Relaxed surfaces of ScVO4 (Cmcm)

Miller indices refer to the conventional cell with roughly a = 5.7 Å, b = 8.4 Å, c = 6.5 Å. A slab's termination, or an adsorbate's site, needn't be the most stable one. Unless it was free, the lattice is the bulk crystal's, which may come from another functional.

A (011) slab (24 O, 6 Sc and 6 V atoms), relaxed in RPBE:
36
Lattice="5.7609 0 0 0 10.9494 0 0 0 22.5127" pbc="T T F"
O 2.88 3.189 7.42
O 2.88 8.36 7.375
O 1.462 5.763 7.606
O 4.299 5.763 7.606
V 2.88 4.869 8.002
Sc 0 6.742 8.602
Sc 2.88 1.649 8.687
O 2.88 10.643 8.765
V 2.88 8.873 8.894
O 2.88 4.737 9.708
O 1.368 8.225 9.682
O 4.393 8.225 9.682
O 1.483 2.221 10.079
O 4.278 2.221 10.079
O 0 5.396 10.151
O 0 10.779 10.231
V 0 1.426 10.692
Sc 2.88 3.444 11.256
Sc 0 8.918 11.256
V 0 5.461 11.821
O 0 7.058 12.282
O 0 1.491 12.361
O 1.483 4.666 12.434
O 4.278 4.666 12.434
O 2.88 2.15 12.805
O 1.368 9.612 12.831
O 4.393 9.612 12.831
V 2.88 8.963 13.619
O 2.88 7.194 13.748
Sc 2.88 5.238 13.826
Sc 0 0.145 13.91
V 2.88 2.018 14.511
O 1.462 1.124 14.907
O 4.299 1.124 14.907
O 2.88 3.698 15.093
O 2.88 9.477 15.138

A (011) slab with H added as an adsorbate (1 H, 24 O, 6 Sc and 6 V atoms, net moment 1 μB), relaxed in RPBE with the first 19 atoms held:
37
Lattice="5.7609 0 0 0 10.9494 0 0 0 22.5127" pbc="T T F"
O 2.88 8.36 6.125
O 2.88 3.189 6.17
O 1.462 5.763 6.356
O 4.299 5.763 6.356
V 2.88 4.869 6.752
Sc 2.88 1.649 7.437
Sc 0 6.742 7.352
O 2.88 10.643 7.515
V 2.88 8.873 7.644
O 1.368 8.225 8.432
O 4.393 8.225 8.432
O 2.88 4.737 8.458
O 1.483 2.221 8.829
O 4.278 2.221 8.829
O 0 5.396 8.901
O 0 10.779 8.981
V 0 1.426 9.442
Sc 2.88 3.444 10.006
Sc 0 8.918 10.006
V 5.747 5.469 10.574
O 5.748 7.076 11.036
O 0.011 1.508 11.128
O 1.473 4.655 11.193
O 4.25 4.673 11.194
O 2.877 2.119 11.572
O 1.385 9.599 11.622
O 4.387 9.641 11.605
V 2.899 8.962 12.381
O 2.838 7.212 12.538
Sc 0.001 0.167 12.624
Sc 2.848 5.236 12.569
V 2.89 2.007 13.266
O 1.541 0.979 13.7
O 4.334 1.16 13.682
O 2.832 3.676 13.845
O 2.991 9.442 14.109
H 2.622 10.334 14.3

A (011) slab with H added as an adsorbate (1 H, 24 O, 6 Sc and 6 V atoms, net moment 1 μB), relaxed in RPBE with the first 19 atoms held:
37
Lattice="5.7609 0 0 0 10.9494 0 0 0 22.5127" pbc="T T F"
O 2.88 8.36 6.125
O 2.88 3.189 6.17
O 1.462 5.763 6.356
O 4.299 5.763 6.356
V 2.88 4.869 6.752
Sc 2.88 1.649 7.437
Sc 0 6.742 7.352
O 2.88 10.643 7.515
V 2.88 8.873 7.644
O 1.368 8.225 8.432
O 4.393 8.225 8.432
O 2.88 4.737 8.458
O 1.483 2.221 8.829
O 4.278 2.221 8.829
O 0 5.396 8.901
O 0 10.779 8.981
V 0 1.426 9.442
Sc 2.88 3.444 10.006
Sc 0 8.918 10.006
V 0 5.52 10.562
O 5.759 7.12 11.034
O 0 1.484 11.124
O 1.464 4.726 11.165
O 4.299 4.722 11.167
O 1.385 9.586 11.608
O 4.378 9.586 11.608
O 2.879 2.598 11.828
V 2.881 8.891 12.382
Sc 2.881 5.159 12.521
O 2.881 7.106 12.482
Sc 0.001 0.102 12.62
V 2.881 1.929 13.473
O 1.436 1.032 13.709
O 4.327 1.033 13.706
O 2.882 9.36 13.917
O 2.882 3.852 14.178
H 2.893 3.981 15.137

A (011) slab with H added as an adsorbate (1 H, 24 O, 6 Sc and 6 V atoms, net moment 1 μB), relaxed in RPBE with the first 19 atoms held:
37
Lattice="5.7609 0 0 0 10.9494 0 0 0 22.5127" pbc="T T F"
O 2.88 8.36 6.125
O 2.88 3.189 6.17
O 1.462 5.763 6.356
O 4.299 5.763 6.356
V 2.88 4.869 6.752
Sc 2.88 1.649 7.437
Sc 0 6.742 7.352
O 2.88 10.643 7.515
V 2.88 8.873 7.644
O 1.368 8.225 8.432
O 4.393 8.225 8.432
O 2.88 4.737 8.458
O 1.483 2.221 8.829
O 4.278 2.221 8.829
O 0 5.396 8.901
O 0 10.779 8.981
V 0 1.426 9.442
Sc 2.88 3.444 10.006
Sc 0 8.918 10.006
V 0.003 5.486 10.574
O 5.756 7.105 11.042
O 5.751 1.49 11.152
O 1.498 4.673 11.204
O 4.267 4.671 11.193
O 4.358 9.685 11.613
O 2.869 2.148 11.654
O 1.339 9.687 11.664
V 2.856 9.035 12.428
Sc 2.889 5.314 12.522
O 2.863 7.28 12.544
Sc 5.666 0.125 12.566
V 2.964 2.118 13.34
O 4.364 1.219 13.771
O 1.37 1.206 13.88
O 2.967 3.792 13.869
O 2.892 9.574 13.943
H 0.833 1.673 14.544
